Relaxed point defects in Sr2Al6O11 (Pnnm)

Each is one defect in a periodic cell, named by the atoms that it adds and removes. Nearby atoms may have rearranged, and its site needn't be the most stable one. Unless it was free, the lattice is the bulk crystal's, which may come from another functional.

N in place of one O atom (Al48NO87Sr16, charge -1), loosely relaxed in r2SCAN:
152
Lattice="-4.8827 0 8.404 4.8827 0 8.404 0 21.9361 0" pbc="T T T"
Al 0 10.96 0
O -0.741 1.048 1.379
O 0.735 20.865 1.367
Al -0.581 15.665 1.725
Al 0.586 6.276 1.755
O 0.123 17.205 2.207
O -0.097 4.724 2.325
Al 0.041 9.331 2.713
Al -0.044 12.597 2.696
O 0.012 14.341 2.676
Al -0.001 0.003 2.797
O 0.002 7.599 2.761
O 1.577 1.054 2.87
O -1.573 20.868 2.879
Al -2.441 0.005 4.201
Al 2.442 0.005 4.202
O -0.832 0.976 4.203
Sr 0.548 3.059 4.211
O -2.145 4.368 4.197
Sr -2.259 7.581 4.183
O -0.85 9.769 4.213
Al -2.439 10.97 4.202
O 0.843 12.201 4.202
Sr 2.255 14.343 4.202
O 2.137 17.477 4.201
Sr -0.574 18.91 4.202
O 0.837 20.95 4.201
O 1.581 1.051 5.541
O -1.572 20.874 5.53
Al 0.001 0.005 5.606
O -3.18 9.923 5.575
O 1.702 9.914 5.57
O 3.171 12.045 5.573
O -1.714 12.056 5.571
O -0.004 7.607 5.75
Al 0.037 9.337 5.717
Al -0.042 12.596 5.71
O 0.022 14.339 5.735
Al -1.866 4.686 5.9
Al 3.037 4.682 5.91
Al -3.02 17.247 5.927
Al 1.862 17.248 5.927
O -0.123 4.722 6.166
O 0.123 17.205 6.194
O -2.546 6.247 6.296
O 2.313 6.219 6.381
O -2.317 15.706 6.408
O 2.564 15.708 6.409
Al 0.577 6.259 6.671
Al -0.578 15.665 6.679
Al -2.409 1.643 6.905
Al 2.49 1.644 6.906
O -2.433 3.379 6.897
O 2.441 3.379 6.895
O -2.425 18.569 6.879
O 2.454 18.571 6.879
Al -2.481 20.313 6.899
Al 2.401 20.316 6.898
O -0.743 1.061 7.031
Al -2.442 10.97 7.005
Al 2.441 10.952 7.004
O 0.731 20.866 7.035
O -0.875 9.924 7.072
O 4.024 9.911 7.063
O -4.018 12.036 7.077
O 0.867 12.025 7.076
Al -4.875 0.027 8.404
Al 0.002 0.013 8.403
O -3.296 1.227 8.404
O 1.59 1.226 8.403
Sr 0.191 3.431 8.405
Sr -4.638 3.596 8.402
N -4.543 6.449 8.404
O 0.28 6.412 8.403
Sr -1.976 7.838 8.406
Sr 3.097 7.849 8.405
O -3.276 9.996 8.403
O 1.607 9.983 8.404
Al -0.006 10.955 8.404
O 3.277 11.948 8.403
O -1.605 11.969 8.404
Sr -3.019 13.995 8.404
Sr 1.862 13.986 8.403
O -0.302 15.442 8.404
O 4.579 15.437 8.404
Sr -0.182 18.565 8.403
Sr 4.697 18.572 8.404
O -1.594 20.711 8.404
O 3.286 20.711 8.403
O -0.874 9.925 9.735
O 4.023 9.912 9.744
O -4.018 12.036 9.731
O 0.867 12.026 9.731
O -0.743 1.061 9.776
Al -2.442 10.969 9.802
Al 2.441 10.953 9.803
O 0.731 20.866 9.772
Al -2.409 1.642 9.903
Al 2.49 1.645 9.902
O -2.436 3.378 9.912
O 2.443 3.38 9.911
O -2.425 18.569 9.928
O 2.454 18.571 9.928
Al -2.481 20.313 9.908
Al 2.401 20.316 9.909
Al 0.576 6.26 10.136
Al -0.579 15.665 10.129
O 2.312 6.217 10.425
O -2.317 15.705 10.399
O 2.563 15.708 10.398
O -2.547 6.246 10.511
O -0.123 4.722 10.639
O 0.122 17.205 10.613
Al -1.864 4.685 10.907
Al 3.038 4.682 10.897
Al -3.02 17.246 10.88
Al 1.862 17.248 10.88
O -0.004 7.607 11.057
Al 0.037 9.337 11.09
Al -0.042 12.596 11.097
O 0.02 14.34 11.073
Al 0.001 0.005 11.201
O -3.181 9.922 11.233
O 1.701 9.914 11.237
O 3.17 12.046 11.234
O -1.714 12.056 11.236
O 1.581 1.051 11.266
O -1.572 20.873 11.277
O -0.832 0.976 12.604
Sr 0.55 3.061 12.596
O -2.147 4.366 12.61
Sr -2.257 7.58 12.622
O -0.85 9.768 12.595
Al -2.439 10.97 12.605
O 0.843 12.201 12.605
Sr 2.255 14.343 12.604
O 2.137 17.477 12.606
Sr -0.573 18.91 12.604
O 0.837 20.949 12.605
O 1.577 1.054 13.937
O -1.573 20.868 13.929
Al -0.001 0.003 14.01
O 0.007 7.598 14.043
Al 0.042 9.331 14.094
Al -0.044 12.596 14.112
O 0.012 14.341 14.132
O -0.099 4.726 14.481
O 0.124 17.205 14.6
Al 0.586 6.277 15.053
Al -0.581 15.665 15.083
O -0.741 1.047 15.428
O 0.735 20.865 15.44

N in place of one O atom (Al48NO87Sr16, charge +1), loosely relaxed in r2SCAN:
152
Lattice="-4.8827 0 8.404 4.8827 0 8.404 0 21.9361 0" pbc="T T T"
O -0.768 1.122 1.404
Al 0.525 6.285 1.707
Al -0.599 15.652 1.77
O -0.198 4.758 2.207
O 0.079 17.184 2.321
O -0.075 7.618 2.63
Al 0.027 9.355 2.69
Al -0.057 12.579 2.696
O -0.002 14.317 2.69
O -1.606 20.843 2.927
Al -0.159 21.903 2.88
O -0.816 1.024 4.204
Sr 0.558 3.154 4.158
O -2.174 4.405 4.216
Sr -2.269 7.628 4.205
O -0.856 9.764 4.196
Al 2.435 10.97 4.197
O 0.833 12.175 4.198
Sr 2.238 14.331 4.185
O 2.204 17.565 4.195
Al -2.455 0.041 4.251
Sr -0.601 18.869 4.308
O 0.817 20.942 4.255
O 1.622 1.081 5.414
Al 0.041 0.031 5.623
O -3.185 9.908 5.567
O 1.706 9.913 5.569
O -1.72 12.045 5.566
O 3.168 12.048 5.567
O -1.555 20.965 5.568
O 0.02 7.624 5.688
Al 0.039 9.363 5.698
Al -0.046 12.587 5.705
O 0.053 14.323 5.751
Al -1.837 4.734 5.915
Al -2.987 17.233 5.93
Al 1.905 17.256 5.906
Al 3.042 4.738 5.953
O -0.077 4.781 6.081
O 0.164 17.186 6.154
O -2.548 6.265 6.396
O -2.285 15.7 6.399
O 2.601 15.712 6.375
O 2.346 6.266 6.469
Al 0.596 6.31 6.651
Al -0.55 15.658 6.67
Al 2.486 1.64 6.841
O -2.32 18.596 6.772
Al -2.344 1.713 6.852
O 2.448 3.381 6.865
O 2.443 18.555 6.943
Al -2.43 20.325 6.925
O -0.692 1.098 7.026
O -2.3 3.448 6.99
Al -2.451 10.968 6.998
Al 2.434 10.969 6.997
Al 2.479 20.295 6.974
O 0.833 20.927 7.041
O -0.877 9.914 7.069
O 4.006 9.906 7.071
O -4.026 12.012 7.073
O 0.857 12.016 7.073
O -4.077 20.926 7.112
O -3.281 1.362 8.32
Sr 0.271 3.474 8.298
Al 0.062 0.013 8.399
Al -4.824 0.119 8.428
O 1.611 1.241 8.366
Sr -4.726 3.457 8.409
O 0.26 6.442 8.374
O -4.612 6.474 8.379
Sr -1.869 7.943 8.433
Sr 3.007 7.945 8.443
O -3.285 9.982 8.404
O 1.595 9.987 8.405
Al -0.011 10.976 8.4
Al 4.873 10.968 8.399
O -1.619 11.965 8.394
O 3.266 11.96 8.394
Sr -3.042 14.001 8.388
Sr 1.842 14.002 8.386
O -0.288 15.495 8.406
O 4.584 15.517 8.436
Sr -0.086 18.483 8.35
O -1.474 20.675 8.402
Sr 4.687 18.403 8.455
O 3.41 20.688 8.481
O -0.878 9.938 9.726
O 4.003 9.935 9.731
O -4.028 12.027 9.729
O 0.855 12.038 9.73
O -0.712 1.045 9.766
Al -2.357 1.608 9.799
Al -2.454 10.977 9.801
Al 2.425 10.976 9.802
O -2.62 18.557 9.798
O 0.792 20.892 9.78
Al 2.443 1.66 9.895
O 2.343 3.395 9.933
O 2.445 18.546 9.919
Al -2.315 20.251 9.915
Al 2.425 20.28 9.928
N -3.84 21.277 9.972
Al 0.503 6.26 10.111
Al -0.608 15.682 10.132
O -2.66 3.233 10.273
O -2.626 6.196 10.369
O 2.229 6.236 10.441
O -2.346 15.729 10.402
O 2.539 15.682 10.408
O -0.214 4.696 10.547
O 0.098 17.229 10.611
O -3.29 0.551 10.877
Al -1.928 4.687 10.913
Al 2.953 4.705 10.896
Al 1.844 17.225 10.877
Al -3.05 17.265 10.899
O -0.126 7.602 11.009
Al 0.014 9.341 11.089
Al -0.059 12.607 11.096
O -0.027 14.351 11.088
O -3.184 9.896 11.23
O 1.687 9.889 11.231
O -1.724 12.042 11.232
O 3.154 12.035 11.232
Al 0.039 21.898 11.22
O 1.581 1.052 11.283
O -1.442 20.712 11.338
Sr 0.5 3.052 12.53
O -0.877 0.928 12.563
O -2.15 4.562 12.645
Sr -2.27 7.59 12.606
O -0.857 9.753 12.601
Al 2.424 10.972 12.601
O 0.83 12.194 12.6
Sr 2.247 14.33 12.61
O 2.088 17.483 12.6
Al -2.395 21.753 12.634
Sr -0.433 18.834 12.678
O 0.873 20.974 12.673
O 1.568 1.15 13.925
Al 0.023 0.014 14.039
O -1.518 20.837 13.989
O 0.004 7.599 14.089
Al 0.032 9.342 14.103
Al -0.045 12.594 14.113
O 0.067 14.332 14.187
O -0.092 4.728 14.585
O 0.163 17.209 14.644
Al 0.592 6.287 15.06
Al -0.559 15.662 15.098
O -0.739 1.067 15.427

N in place of one O atom (Al48NO87Sr16, atomic moments summing to 0.6 μB), loosely relaxed in r2SCAN:
152
Lattice="-4.8827 0 8.404 4.8827 0 8.404 0 21.9361 0" pbc="T T T"
O -0.738 1.062 1.373
O 0.73 20.868 1.37
Al -0.586 15.664 1.727
Al 0.566 6.257 1.81
O 0.117 17.203 2.21
O -0.138 4.71 2.259
Al 0.041 9.337 2.712
Al -0.045 12.597 2.697
O 0.017 14.336 2.668
O 0.03 7.596 2.78
Al -0.004 21.931 2.799
O 1.572 1.05 2.873
O -1.578 20.875 2.872
O -0.838 0.977 4.203
Sr 0.559 3.026 4.213
O -2.163 4.427 4.217
Sr -2.258 7.593 4.228
O -0.852 9.762 4.21
Al 2.437 10.976 4.201
O 0.841 12.191 4.203
Sr 2.244 14.362 4.197
O 2.133 17.467 4.2
Sr -0.58 18.894 4.201
O 0.832 20.944 4.201
Al 2.438 21.93 4.202
O 1.574 1.046 5.535
O -1.579 20.876 5.533
O -3.178 9.912 5.574
O 1.702 9.905 5.572
O -1.715 12.047 5.573
O 3.173 12.033 5.576
Al -0.002 21.928 5.604
Al 0.035 9.352 5.713
Al -0.047 12.608 5.705
O 0.009 14.347 5.719
O -0.046 7.618 5.785
Al -1.87 4.685 5.931
Al 3.002 4.68 5.904
Al -3.026 17.241 5.93
Al 1.856 17.241 5.926
O -0.13 4.73 6.19
O 0.117 17.206 6.196
O -2.567 6.234 6.399
O 2.317 6.236 6.374
O -2.324 15.701 6.417
O 2.558 15.699 6.407
Al 0.581 6.264 6.669
Al -0.584 15.665 6.68
Al -2.404 1.622 6.9
Al 2.48 1.63 6.901
O -2.455 3.363 6.891
O 2.409 3.37 6.875
O -2.431 18.565 6.881
O 2.454 18.563 6.878
Al -2.487 20.303 6.901
Al 2.397 20.303 6.9
O -0.737 1.061 7.032
Al -2.449 10.976 7.003
Al 2.438 10.968 7.001
O 0.73 20.865 7.034
O -0.869 9.939 7.076
O 4.009 9.887 7.069
O -4.029 12.012 7.076
O 0.864 12.036 7.071
Al 4.879 0.002 8.404
O -3.291 1.213 8.404
O 1.592 1.217 8.404
Sr -4.654 3.408 8.405
Sr 0.183 3.382 8.404
N -4.646 6.457 8.405
O 0.343 6.476 8.404
Sr -1.79 7.945 8.404
Sr 2.92 7.936 8.404
O -3.274 9.972 8.404
O 1.59 9.997 8.404
Al 4.877 10.946 8.404
Al -0.008 10.995 8.404
O 3.276 11.938 8.404
O -1.62 11.969 8.404
Sr -3.036 14.01 8.404
Sr 1.875 14.012 8.404
O -0.3 15.431 8.404
O 4.565 15.435 8.405
Sr -0.194 18.55 8.404
Sr 4.689 18.55 8.404
O -1.599 20.715 8.404
O 3.283 20.715 8.404
Al -0.002 21.933 8.404
O -0.869 9.939 9.733
O 4.009 9.887 9.74
O -4.029 12.012 9.733
O 0.864 12.036 9.737
O -0.737 1.061 9.776
Al -2.449 10.976 9.806
Al 2.438 10.968 9.808
O 0.73 20.865 9.774
Al -2.404 1.622 9.908
Al 2.48 1.63 9.907
O -2.454 3.363 9.917
O 2.41 3.37 9.932
O -2.431 18.565 9.927
O 2.455 18.563 9.93
Al -2.487 20.303 9.907
Al 2.397 20.303 9.908
Al 0.581 6.264 10.139
Al -0.584 15.665 10.128
O -2.566 6.234 10.41
O 2.318 6.236 10.434
O -2.324 15.701 10.39
O 2.558 15.699 10.401
O -0.129 4.73 10.619
O 0.117 17.206 10.612
Al -1.869 4.685 10.877
Al 3.002 4.68 10.904
Al -3.026 17.241 10.878
Al 1.856 17.241 10.882
O -0.045 7.617 11.023
Al 0.035 9.352 11.095
Al -0.047 12.609 11.104
O 0.008 14.347 11.089
O -3.178 9.912 11.235
O 1.702 9.905 11.237
O -1.715 12.047 11.235
O 3.173 12.033 11.232
Al -0.002 21.928 11.203
O 1.574 1.047 11.273
O -1.579 20.876 11.275
O -0.838 0.976 12.605
Sr 0.559 3.026 12.597
O -2.162 4.427 12.591
Sr -2.257 7.593 12.58
O -0.852 9.762 12.599
Al 2.437 10.976 12.607
O 0.841 12.191 12.606
Sr 2.244 14.362 12.611
O 2.132 17.467 12.608
Sr -0.579 18.894 12.607
O 0.832 20.944 12.606
Al 2.438 21.93 12.606
O 1.573 1.05 13.936
O -1.578 20.875 13.936
O 0.029 7.596 14.03
Al -0.004 21.931 14.009
Al 0.041 9.337 14.096
Al -0.045 12.597 14.112
O 0.018 14.335 14.142
O -0.138 4.71 14.55
O 0.117 17.203 14.599
Al 0.566 6.256 14.999
Al -0.586 15.664 15.082
O -0.739 1.063 15.435
O 0.73 20.868 15.438

N in place of one O atom (Al48NO87Sr16, charge +2, atomic moments summing to 0.8 μB), loosely relaxed in r2SCAN:
152
Lattice="-4.8827 0 8.404 4.8827 0 8.404 0 21.9361 0" pbc="T T T"
O -0.766 1.086 1.387
Al 0.529 6.291 1.724
Al -0.611 15.639 1.769
O -0.18 4.761 2.254
O 0.06 17.178 2.327
O -0.073 7.619 2.641
Al 0.023 9.357 2.695
Al -0.064 12.572 2.693
O -0.006 14.312 2.688
Al -0.196 0.062 2.883
O -1.574 20.869 2.897
O -0.823 1.056 4.22
Sr 0.55 3.232 4.217
O -2.165 4.357 4.241
Sr -2.278 7.644 4.226
O -0.86 9.764 4.201
Al 2.43 10.966 4.199
O 0.825 12.165 4.195
Sr 2.24 14.299 4.167
O 2.195 17.614 4.183
O 0.826 20.968 4.157
Al -2.455 0.052 4.257
Sr -0.605 18.837 4.287
O 1.622 1.051 5.399
Al 0.034 0.034 5.619
O -3.19 9.901 5.565
O 1.702 9.905 5.567
O -1.728 12.044 5.566
O 3.161 12.046 5.566
O -1.546 20.962 5.554
O 0.001 7.621 5.702
Al 0.034 9.361 5.703
Al -0.052 12.578 5.701
O 0.064 14.314 5.755
Al -1.859 4.718 5.947
Al -2.989 17.225 5.922
Al 1.906 17.248 5.883
Al 3.039 4.751 5.95
O -0.101 4.78 6.116
O 0.164 17.178 6.122
O 2.603 15.712 6.343
O -2.563 6.247 6.416
O -2.283 15.7 6.382
O 2.336 6.266 6.464
Al 0.588 6.317 6.663
Al -0.552 15.648 6.656
Al 2.465 1.655 6.823
O 2.409 3.384 6.831
O -2.322 18.588 6.772
Al -2.352 1.697 6.871
O 2.429 18.542 6.949
Al -2.423 20.309 6.915
O -0.697 1.086 7.025
O -2.33 3.425 7.031
Al -2.458 10.96 6.995
Al 2.428 10.96 6.996
Al 2.48 20.274 6.968
O 0.842 20.926 7.009
O -0.883 9.913 7.071
O 3.997 9.895 7.074
O -4.036 11.992 7.071
O 0.85 12.005 7.069
O -4.068 20.936 7.151
Sr 0.289 3.534 8.321
Sr -0.036 18.416 8.301
Al 0.086 0.019 8.383
Al 4.84 0.129 8.359
O 1.621 1.24 8.358
O -3.295 1.287 8.354
Sr -4.716 3.524 8.437
O -4.639 6.421 8.394
O 0.279 6.423 8.393
Sr -1.85 7.951 8.443
O -3.289 9.975 8.407
O 1.588 9.984 8.409
Al -0.017 10.975 8.401
Al 4.864 10.958 8.4
O -1.628 11.96 8.394
O 3.259 11.953 8.393
Sr -3.067 13.984 8.367
Sr 1.831 13.986 8.367
O -0.276 15.539 8.396
O 4.566 15.541 8.431
Sr 4.677 18.347 8.446
O -1.442 20.668 8.379
Sr 3.004 7.949 8.454
O 3.412 20.701 8.472
O -0.881 9.943 9.731
O 3.997 9.932 9.736
O -4.035 12.02 9.726
O 0.85 12.042 9.73
O -0.701 1.037 9.761
Al -2.317 1.652 9.785
Al -2.46 10.975 9.805
Al 2.419 10.976 9.805
O -2.686 18.591 9.809
O 0.804 20.905 9.772
Al 2.442 1.673 9.888
O 2.401 3.401 9.91
O 2.446 18.55 9.915
Al -2.183 20.216 9.901
Al 2.429 20.276 9.925
N -3.684 21.355 10.033
Al 0.514 6.267 10.134
Al -0.615 15.685 10.125
O -2.651 3.25 10.263
O -2.62 6.2 10.364
O 2.528 15.684 10.405
O -2.353 15.756 10.387
O 2.235 6.226 10.479
O -0.197 4.693 10.568
O 0.092 17.246 10.598
O -3.282 0.588 10.877
Al -1.917 4.705 10.917
Al 2.967 4.703 10.927
Al 1.84 17.222 10.874
Al -3.07 17.268 10.901
O -0.135 7.605 11.016
Al 0.011 9.344 11.094
Al -0.069 12.609 11.093
O -0.052 14.356 11.088
O -3.187 9.892 11.232
O 1.684 9.886 11.234
O -1.733 12.041 11.233
O 3.147 12.033 11.234
Al 0.063 21.912 11.215
O 1.597 1.062 11.283
O -1.413 20.725 11.348
O -0.865 0.924 12.564
Sr 0.488 3.088 12.566
O -2.14 4.55 12.645
Sr -2.287 7.617 12.608
O -0.862 9.752 12.605
Al 2.418 10.968 12.601
O 0.82 12.19 12.595
Sr 2.248 14.303 12.605
O 2.079 17.514 12.594
Sr -0.41 18.794 12.677
O 0.889 20.975 12.67
Al -2.358 21.744 12.659
O 1.569 1.134 13.94
Al 0.035 0.016 14.025
O -1.5 20.826 13.996
O 0 7.592 14.094
Al 0.026 9.337 14.107
Al -0.05 12.583 14.112
O 0.087 14.319 14.202
O -0.098 4.718 14.595
O 0.16 17.203 14.633
Al 0.58 6.288 15.072
Al -0.562 15.649 15.087
O -0.758 1.082 15.393

One interstitial Cu atom (Al48CuO88Sr16, charge +1), loosely relaxed in r2SCAN:
153
Lattice="-4.8827 0 8.404 4.8827 0 8.404 0 21.9361 0" pbc="T T T"
O -0.738 1.071 1.368
O 0.721 20.859 1.371
Al 0.574 6.286 1.738
Al -0.592 15.666 1.718
O -0.138 4.749 2.166
O 0.114 17.201 2.197
Al 0.041 9.343 2.732
Al -0.043 12.617 2.712
O -0.024 14.35 2.702
O 0.087 7.591 2.789
Al -0.008 21.925 2.8
O 1.566 1.042 2.873
O -1.584 20.882 2.871
O -0.842 0.982 4.202
Sr 0.586 3.004 4.202
O -2.153 4.494 4.227
O -0.855 9.736 4.224
Al 2.436 10.983 4.205
O 0.853 12.195 4.207
Sr 2.246 14.413 4.21
O 2.134 17.424 4.203
Sr -0.595 18.893 4.2
O 0.825 20.941 4.203
Al 2.434 21.926 4.201
Sr -2.239 7.56 4.301
O 1.568 1.051 5.529
O -1.584 20.88 5.533
O -3.184 9.942 5.579
O 1.708 9.886 5.573
O 3.193 11.995 5.586
O -1.705 12.065 5.556
Al -0.006 21.926 5.604
Al 0.036 9.361 5.727
Al -0.036 12.628 5.701
O 0.023 14.359 5.724
Al 3.021 4.692 5.898
O -0.097 7.628 5.92
Al -3.033 17.24 5.926
Al 1.852 17.247 5.935
Al -1.884 4.665 5.958
O -0.137 4.699 6.174
O 0.113 17.214 6.203
O 2.318 6.261 6.318
O -2.328 15.698 6.416
O 2.549 15.707 6.438
O -2.567 6.196 6.516
Al 0.597 6.206 6.641
Al -0.586 15.675 6.678
Al -2.407 1.598 6.9
Al 2.477 1.63 6.892
O -2.483 3.337 6.885
O 2.411 3.377 6.851
O -2.429 18.562 6.869
O 2.459 18.572 6.872
Al -2.494 20.3 6.896
Al 2.392 20.309 6.897
O -0.735 1.063 7.034
Al -2.433 11.031 6.972
Al 2.432 10.964 6.996
O 0.726 20.868 7.035
O 4.039 9.87 7.087
O -0.87 9.985 7.073
O -4.027 12.049 7.07
O 0.871 12.042 7.067
O -3.294 1.189 8.403
O 1.596 1.23 8.403
Sr -4.706 3.315 8.403
Sr 0.173 3.342 8.402
O 0.47 6.365 8.402
O -4.743 6.643 8.403
Sr -1.461 7.923 8.401
Sr 2.698 7.871 8.402
Cu -4.195 8.437 8.403
O -3.273 10.026 8.402
O 1.572 9.993 8.402
Al -0.012 11.04 8.402
Al 4.859 11.066 8.402
O 3.256 11.938 8.402
O -1.635 11.992 8.402
Sr -2.991 14.077 8.401
Sr 1.87 14.051 8.402
O -0.325 15.413 8.402
O 4.576 15.396 8.402
Sr -0.198 18.562 8.402
Sr 4.681 18.558 8.402
O -1.608 20.713 8.402
O 3.276 20.723 8.402
Al -0.007 21.928 8.403
Al 4.87 21.921 8.403
O 4.039 9.871 9.718
O -0.87 9.984 9.731
O -4.027 12.05 9.734
O 0.87 12.043 9.738
O -0.735 1.064 9.771
Al -2.433 11.031 9.832
Al 2.431 10.965 9.808
O 0.726 20.867 9.771
Al -2.407 1.597 9.906
Al 2.477 1.63 9.913
O -2.483 3.337 9.92
O -2.428 18.562 9.936
O 2.459 18.571 9.933
Al -2.493 20.3 9.908
Al 2.392 20.309 9.908
O 2.41 3.377 9.955
Al -0.586 15.675 10.125
Al 0.597 6.205 10.163
O -2.566 6.196 10.288
O -2.329 15.697 10.388
O 2.549 15.707 10.366
O 2.318 6.26 10.486
O -0.137 4.7 10.631
O 0.113 17.214 10.601
Al -1.884 4.665 10.847
Al 3.021 4.692 10.908
O -0.096 7.627 10.885
Al -3.033 17.239 10.877
Al 1.851 17.246 10.869
Al 0.036 9.36 11.077
Al -0.037 12.628 11.104
O 0.022 14.359 11.08
O -3.183 9.943 11.225
O 1.708 9.886 11.231
O 3.193 11.995 11.219
O -1.706 12.065 11.249
Al -0.007 21.927 11.201
O 1.568 1.051 11.276
O -1.584 20.88 11.272
Sr -2.239 7.56 12.504
O -0.842 0.982 12.604
Sr 0.586 3.004 12.602
O -2.152 4.494 12.578
O -0.855 9.736 12.58
Al 2.436 10.982 12.6
O 0.853 12.195 12.597
Sr 2.246 14.413 12.595
O 2.134 17.425 12.6
Sr -0.596 18.893 12.604
O 0.825 20.942 12.602
Al 2.434 21.926 12.604
O 1.566 1.042 13.933
O -1.584 20.882 13.934
O 0.088 7.59 14.016
Al -0.008 21.925 14.006
Al 0.041 9.343 14.073
Al -0.042 12.618 14.093
O -0.023 14.35 14.103
O -0.138 4.748 14.639
O 0.114 17.201 14.606
Al 0.573 6.285 15.068
Al -0.592 15.666 15.086
O -0.738 1.071 15.437
O 0.721 20.859 15.434

One interstitial Cu atom (Al48CuO88Sr16, charge +3), loosely relaxed in r2SCAN:
153
Lattice="-4.8827 0 8.404 4.8827 0 8.404 0 21.9361 0" pbc="T T T"
O -0.753 1.085 1.37
O 0.74 20.918 1.38
Al 0.528 6.238 1.685
Al -0.576 15.668 1.741
O 0.129 17.209 2.214
O -0.134 4.72 2.257
Al 0.123 9.332 2.699
Al -0.016 12.594 2.71
O 0.037 14.327 2.662
Al -0.016 0.016 2.789
O 0.298 7.573 2.75
O 1.575 1.13 2.865
O -1.594 20.92 2.873
Al -2.447 0.02 4.21
Al 2.438 0.02 4.203
O -0.848 1.016 4.198
Sr 0.558 3.019 4.197
O -2.2 4.527 4.245
Sr -2.281 7.694 4.246
O -0.8 9.708 4.188
Al -2.423 10.997 4.209
O 0.875 12.178 4.214
Sr 2.259 14.404 4.189
O 2.14 17.494 4.199
Sr -0.571 18.872 4.203
O 0.823 21.005 4.19
O 1.549 1.095 5.509
O -1.59 20.934 5.546
Al -0.01 0.018 5.613
O -3.106 9.917 5.581
O 1.731 9.853 5.576
O 3.214 11.987 5.591
O -1.675 12.052 5.569
Al 0.043 9.362 5.721
Al -0.011 12.626 5.708
O 0.03 14.358 5.722
Al -1.788 4.673 5.903
Al 3.003 4.724 5.893
O -0.178 7.616 5.889
Al -3.01 17.254 5.943
Al 1.864 17.25 5.924
O -0.074 4.729 6.154
O 0.125 17.22 6.195
O 2.329 6.297 6.334
O -2.307 15.716 6.437
O 2.573 15.708 6.395
Al 0.601 6.275 6.673
Al -0.564 15.676 6.689
Al -2.405 1.602 6.945
Al 2.46 1.607 6.877
O 2.465 3.378 6.869
O -2.567 5.975 6.868
O -2.422 18.591 6.886
O 2.465 18.579 6.874
Al -2.485 20.319 6.908
Al 2.395 20.308 6.905
O -0.727 1.113 7.046
O -2.381 3.409 6.992
Al -2.406 11.019 7
Al 2.477 10.957 6.991
O 0.739 20.912 7.03
O 4.047 9.833 7.082
O -0.816 9.995 7.086
O -4.011 11.99 7.079
O 0.916 12.044 7.069
Al -0.006 -0.001 8.408
O 1.608 1.244 8.409
O -3.338 1.283 8.409
Sr 4.656 3.248 8.405
Sr 0.358 3.37 8.409
Cu -2.501 4.728 8.409
O -4.816 6.429 8.409
O 0.385 6.382 8.412
Sr 2.931 7.958 8.41
Sr -1.661 8.079 8.412
O -3.213 9.989 8.412
O 1.62 10.005 8.413
Al -4.847 10.925 8.412
Al 0.037 11.057 8.412
O 3.31 11.898 8.412
O -1.589 12.003 8.412
Sr -3.035 14.062 8.41
Sr 1.92 14.059 8.409
O -0.262 15.445 8.412
O 4.552 15.436 8.411
Sr -0.209 18.511 8.411
Sr 4.664 18.5 8.409
O 3.283 20.731 8.41
O -1.602 20.764 8.409
Al 4.847 21.912 8.408
O 4.047 9.833 9.741
O -0.816 9.994 9.737
O -4.011 11.991 9.745
O -0.725 1.112 9.771
O -2.372 3.408 9.825
Al -2.406 11.019 9.824
Al 2.477 10.958 9.834
O 0.916 12.045 9.755
O 0.738 20.911 9.787
Al -2.403 1.601 9.872
Al 2.461 1.607 9.94
O 2.466 3.378 9.945
O -2.564 5.976 9.948
O -2.423 18.59 9.932
O 2.459 18.577 9.943
Al -2.486 20.318 9.909
Al 2.395 20.307 9.914
Al -0.564 15.675 10.135
Al 0.603 6.275 10.151
O -2.308 15.716 10.386
O 2.57 15.707 10.423
O 2.333 6.296 10.487
O 0.124 17.219 10.631
O -0.07 4.728 10.672
Al -1.786 4.675 10.915
Al 3.006 4.722 10.924
O -0.174 7.615 10.937
Al 1.863 17.249 10.896
Al -3.013 17.254 10.877
Al 0.042 9.361 11.103
Al -0.011 12.626 11.116
O 0.025 14.358 11.107
Al -0.01 0.016 11.204
O -3.106 9.917 11.243
O 1.73 9.853 11.248
O 3.214 11.987 11.233
O 1.549 1.095 11.307
O -1.675 12.052 11.254
O -1.59 20.933 11.271
O -0.846 1.018 12.618
Sr 0.565 3.019 12.625
O -2.208 4.533 12.571
Sr -2.274 7.694 12.576
O -0.8 9.711 12.635
Al -2.423 10.997 12.614
O 0.876 12.178 12.61
Sr 2.259 14.408 12.634
O 2.147 17.492 12.621
Sr -0.576 18.873 12.623
O 0.822 21.003 12.627
O -1.594 20.921 13.945
Al -0.016 0.016 14.028
O 1.574 1.129 13.953
O 0.296 7.574 14.071
Al 0.123 9.333 14.124
Al -0.016 12.594 14.113
O 0.041 14.326 14.163
O -0.137 4.72 14.557
O 0.132 17.207 14.606
Al 0.524 6.236 15.133
Al -0.575 15.668 15.082
O -0.754 1.085 15.447
O 0.74 20.919 15.437
